Relaxed surfaces of HgP2 (P63/mmc)

Miller indices refer to the conventional cell with roughly a = 3.3 Å, c = 15.4 Å. A slab's termination, or an adsorbate's site, needn't be the most stable one. Unless it was free, the lattice is the bulk crystal's, which may come from another functional.

A (0001) slab (2 Hg and 4 P atoms), relaxed in r2SCAN+rVV10 with the first 3 atoms held:
6
Lattice="3.2818 0 0 -1.6409 2.8421 0 0 0 25.6934" pbc="T T F"
P 1.641 0.947 10.091
P 0 1.895 11.336
Hg 0 0 14.357
Hg 0 0 7.24
P 0 1.895 17.399
P 1.641 0.947 18.621

A (0001) slab (4 Hg and 8 P atoms), relaxed in r2SCAN+rVV10:
12
Lattice="3.2818 0 0 0 5.6842 0 0 0 28.7145" pbc="T T F"
Hg 0 0.038 7.126
P 1.641 0.953 10.098
P 0 3.756 10.071
P 0 1.884 11.335
P 1.641 4.72 11.28
Hg 0 0.018 14.348
Hg 1.641 2.861 14.366
P 0 1.878 17.435
P 1.641 4.726 17.38
P 1.641 0.914 18.643
P 0 3.795 18.617
Hg 1.641 2.88 21.589

A (0001) slab (4 Hg and 8 P atoms), relaxed in r2SCAN+rVV10 with the first 6 atoms held:
12
Lattice="3.2818 0 0 -1.6409 2.8421 0 0 0 40.2679" pbc="T T F"
Hg 0 0 14.357
P 0 1.895 17.378
P 1.641 0.947 18.623
Hg 0 0 21.645
P 1.641 0.947 24.666
P 0 1.895 25.911
Hg 0 0 7.235
P 1.641 0.947 10.105
P 0 1.895 11.327
Hg 0 0 28.93
P 0 1.895 31.99
P 1.641 0.947 33.212
